Relaxed structures from a DFT study of monolayer PtS2 on a polar monolayer of α-In2Se3; 2×2 on √3×√3 cells, rotated by 30°, the polar layer strained to fit

They can include metastable forms, forms that only their symmetry keeps from distorting, and reference structures, such as a clean host or a free molecule. Many lattices were held, and may come from another functional.

A free-standing sheet (6 In, 4 Pt, 8 S and 9 Se atoms), loosely relaxed in rev-vdW-DF2:
27
Lattice="6.1428 -3.5465 0 6.1428 3.5465 0 0 0 27" pbc="T T F"
Se 8.187 -2.363 7.229
Se 6.146 1.184 7.229
Se 10.238 1.179 7.229
In 0 0 8.477
In 4.095 0 8.469
In 8.19 0 8.476
Se 0 0 11.022
Se 4.095 0 11.009
Se 8.19 0 11.021
In 2.048 -1.182 12.685
In 6.143 -1.182 12.685
In 4.095 2.364 12.685
Se 4.095 -2.356 14.011
Se 2.055 1.178 14.011
Se 6.136 1.178 14.011
S 4.095 0 17.239
S 7.157 -1.766 17.252
S 10.236 -0.012 17.252
S 7.178 1.778 17.252
Pt 3.076 -1.775 18.496
Pt 0 0 18.497
Pt 6.142 0.004 18.496
Pt 3.068 1.77 18.496
S 5.125 -1.77 19.748
S 2.047 -0.006 19.748
S 8.19 0 19.747
S 5.113 1.777 19.748

A free-standing sheet (6 In, 4 Pt, 8 S and 9 Se atoms), loosely relaxed in rev-vdW-DF2:
27
Lattice="6.1428 -3.5465 0 6.1428 3.5465 0 0 0 27" pbc="T T F"
Se 0 0 7.213
Se 4.095 0 7.225
Se 8.19 0 7.21
In 6.148 -1.184 8.461
In 10.237 -1.177 8.461
In 8.186 2.361 8.461
Se 2.052 -1.18 11.005
Se 6.139 -1.18 11.005
Se 4.095 2.36 11.005
In 8.177 -2.355 12.673
In 6.157 1.189 12.673
In 10.237 1.166 12.673
Se 0 0 14.015
Se 4.095 0 13.959
Se 8.19 0 14.022
S 7.165 -1.775 17.233
S 10.24 0 17.233
S 7.165 1.775 17.233
S 4.095 0 17.258
Pt 9.213 -1.771 18.488
Pt 0 0 18.485
Pt 6.145 0 18.488
Pt 9.213 1.771 18.488
S 5.119 -1.774 19.738
S 2.047 0 19.738
S 8.19 0 19.74
S 5.119 1.774 19.738

A free-standing sheet (6 In, 4 Pt, 8 S and 9 Se atoms), relaxed in r2SCAN+rVV10:
27
Lattice="6.1094 -3.5273 0 6.1094 3.5273 0 0 0 27" pbc="T T F"
Se 2.038 -1.175 7.225
Se 6.108 -1.175 7.225
Se 4.073 2.35 7.225
In 8.144 -2.35 8.443
In 6.112 1.177 8.443
In 10.182 1.173 8.443
Se 8.139 -2.347 10.956
Se 6.117 1.18 10.956
Se 10.182 1.168 10.956
In 0 0 12.64
In 4.073 0 12.6
In 8.146 0 12.641
Se 2.051 -1.167 13.922
Se 6.094 -1.167 13.922
Se 4.073 2.334 13.922
S 7.137 -1.768 17.271
S 4.073 0 17.262
S 10.181 0.01 17.271
S 7.119 1.757 17.271
Pt 3.052 -1.761 18.515
Pt 0 0 18.516
Pt 6.109 -0.003 18.515
Pt 3.058 1.765 18.515
S 5.087 -1.766 19.764
S 2.036 0.005 19.764
S 8.146 0 19.763
S 5.095 1.761 19.764

A free-standing sheet (6 In, 4 Pt, 8 S and 9 Se atoms), loosely relaxed in rev-vdW-DF2:
27
Lattice="6.1428 -3.5465 0 6.1428 3.5465 0 0 0 27" pbc="T T F"
Se 2.049 -1.181 7.209
Se 6.141 -1.181 7.209
Se 4.095 2.363 7.209
In 0 0 8.528
In 4.095 0 8.533
In 8.19 0 8.528
Se 8.187 -2.363 10.201
Se 6.146 1.184 10.201
Se 10.238 1.179 10.201
In 8.189 -2.364 12.742
In 6.144 1.183 12.742
In 10.238 1.181 12.742
Se 2.054 -1.178 13.991
Se 6.136 -1.178 13.991
Se 4.095 2.357 13.991
S 7.177 -1.777 17.276
S 4.095 0 17.262
S 10.236 0.011 17.276
S 7.158 1.766 17.276
Pt 3.07 -1.77 18.521
Pt 0 0 18.522
Pt 6.141 -0.003 18.521
Pt 3.075 1.773 18.521
S 5.115 -1.776 19.773
S 2.047 0.005 19.773
S 8.19 0 19.77
S 5.123 1.771 19.773

A free-standing sheet (6 In, 4 Pt, 8 S and 9 Se atoms), loosely relaxed in rev-vdW-DF2:
27
Lattice="6.1428 -3.5465 0 6.1428 3.5465 0 0 0 27" pbc="T T F"
Se 0 0 7.182
Se 4.095 0 7.191
Se 8.19 0 7.181
In 8.188 -2.363 8.505
In 6.145 1.183 8.505
In 10.238 1.18 8.505
Se 6.148 -1.184 10.176
Se 10.237 -1.177 10.176
Se 8.186 2.361 10.176
In 6.158 -1.19 12.718
In 10.237 -1.165 12.718
In 8.176 2.355 12.718
Se 4.095 0 13.921
Se 0 0 13.986
Se 8.19 0 13.992
S 7.166 -1.775 17.273
S 4.095 0 17.295
S 10.24 0 17.273
S 7.166 1.775 17.273
Pt 9.213 -1.772 18.528
Pt 0 0 18.525
Pt 6.144 0 18.528
Pt 9.213 1.772 18.528
S 5.119 -1.774 19.778
S 2.047 0 19.778
S 8.19 0 19.779
S 5.119 1.774 19.778

A free-standing sheet (6 In, 4 Pt, 8 S and 9 Se atoms), relaxed in r2SCAN+rVV10:
27
Lattice="6.1094 -3.5273 0 6.1094 3.5273 0 0 0 27" pbc="T T F"
Se 8.144 -2.35 7.206
Se 6.111 1.177 7.206
Se 10.182 1.174 7.206
In 6.11 -1.176 8.5
In 10.183 -1.175 8.5
In 8.145 2.351 8.5
Se 0 0 10.181
Se 4.073 0 10.157
Se 8.146 0 10.181
In 0 0 12.694
In 4.073 0 12.665
In 8.146 0 12.694
Se 4.073 -2.335 13.903
Se 2.051 1.168 13.903
Se 6.095 1.168 13.903
S 7.119 -1.757 17.294
S 4.073 0 17.285
S 10.181 -0.01 17.294
S 7.137 1.768 17.294
Pt 3.057 -1.764 18.538
Pt 0 0 18.539
Pt 6.109 0.003 18.538
Pt 3.053 1.762 18.538
S 5.095 -1.762 19.787
S 2.036 -0.004 19.787
S 8.146 0 19.786
S 5.088 1.766 19.787

A free-standing sheet (6 In, 4 Pt, 8 S and 9 Se atoms), relaxed in rev-vdW-DF2:
27
Lattice="6.1428 -3.5465 0 6.1428 3.5465 0 0 0 27" pbc="T T F"
Se 2.05 -1.181 7.236
Se 6.14 -1.181 7.236
Se 4.095 2.361 7.236
In 8.187 -2.362 8.481
In 6.146 1.184 8.481
In 10.238 1.178 8.481
Se 8.182 -2.358 11.025
Se 6.152 1.187 11.025
Se 10.237 1.172 11.025
In 0 0 12.707
In 4.095 0 12.661
In 8.19 0 12.71
Se 2.066 -1.17 14.018
Se 6.123 -1.173 14.018
Se 4.097 2.343 14.018
S 7.178 -1.777 17.242
S 4.095 0 17.231
S 10.236 0.012 17.242
S 7.157 1.765 17.242
Pt 3.068 -1.77 18.487
Pt 0 0 18.487
Pt 6.142 -0.004 18.487
Pt 3.076 1.775 18.487
S 5.114 -1.777 19.739
S 2.047 0.007 19.739
S 8.19 0 19.738
S 5.125 1.77 19.739

A free-standing sheet (6 In, 4 Pt, 8 S and 9 Se atoms), relaxed in rev-vdW-DF2:
27
Lattice="6.1428 -3.5465 0 6.1428 3.5465 0 0 0 27" pbc="T T F"
Se 8.189 -2.363 7.211
Se 6.145 1.183 7.211
Se 10.238 1.18 7.211
In 6.144 -1.183 8.531
In 10.238 -1.181 8.531
In 8.189 2.364 8.531
Se 0 0 10.211
Se 4.095 0 10.184
Se 8.19 0 10.212
In 4.095 0 12.721
In 0 0 12.754
In 8.19 0 12.755
Se 4.096 -2.345 13.991
Se 2.064 1.172 13.991
Se 6.126 1.173 13.991
S 7.157 -1.766 17.274
S 4.095 0 17.264
S 10.236 -0.012 17.274
S 7.178 1.777 17.274
Pt 3.075 -1.774 18.52
Pt 0 0 18.52
Pt 6.142 0.004 18.52
Pt 3.069 1.771 18.52
S 5.124 -1.771 19.771
S 2.047 -0.006 19.771
S 8.19 0 19.77
S 5.114 1.777 19.771

A free-standing sheet (2 In and 3 Se atoms), relaxed in optB86b-vdW:
5
Lattice="3.5439 -2.0461 0 3.5439 2.0461 0 0 0 21" pbc="T T F"
Se 0 0 7.114
In 2.363 0 8.36
Se 2.363 0 10.897
In 4.725 0 12.567
Se 0 0 13.886

A free-standing sheet (6 In, 4 Pt, 8 S and 9 Se atoms), relaxed in optB86b-vdW:
27
Lattice="6.1382 -3.5439 0 6.1382 3.5439 0 0 0 27" pbc="T T F"
Se 2.049 -1.18 7.237
Se 6.136 -1.18 7.237
Se 4.092 2.36 7.237
In 8.181 -2.361 8.482
In 6.141 1.183 8.482
In 10.23 1.178 8.482
Se 8.176 -2.357 11.023
Se 6.148 1.186 11.023
Se 10.229 1.171 11.023
In 0 0 12.703
In 4.092 0 12.657
In 8.184 0 12.707
Se 2.064 -1.169 14.013
Se 6.118 -1.172 14.013
Se 4.094 2.341 14.013
S 7.173 -1.776 17.24
S 4.092 0 17.229
S 10.228 0.012 17.24
S 7.152 1.764 17.24
Pt 3.066 -1.769 18.486
Pt 0 0 18.487
Pt 6.137 -0.004 18.486
Pt 3.073 1.773 18.486
S 5.11 -1.776 19.738
S 2.046 0.007 19.738
S 8.184 0 19.738
S 5.121 1.769 19.738

A free-standing sheet (6 In, 4 Pt, 8 S and 9 Se atoms), relaxed in optB86b-vdW:
27
Lattice="6.1382 -3.5439 0 6.1382 3.5439 0 0 0 27" pbc="T T F"
Se 8.183 -2.361 7.213
Se 6.14 1.182 7.213
Se 10.23 1.179 7.213
In 6.139 -1.182 8.532
In 10.23 -1.18 8.532
In 8.183 2.362 8.532
Se 0 0 10.21
Se 4.092 0 10.182
Se 8.184 0 10.21
In 4.092 0 12.717
In 0 0 12.751
In 8.184 0 12.752
Se 4.093 -2.343 13.987
Se 2.063 1.171 13.987
Se 6.121 1.172 13.987
S 7.152 -1.764 17.27
S 4.092 0 17.26
S 10.228 -0.012 17.27
S 7.173 1.776 17.27
Pt 3.073 -1.773 18.517
Pt 0 0 18.518
Pt 6.137 0.004 18.517
Pt 3.066 1.769 18.517
S 5.12 -1.77 19.769
S 2.046 -0.006 19.769
S 8.184 0 19.768
S 5.111 1.775 19.769
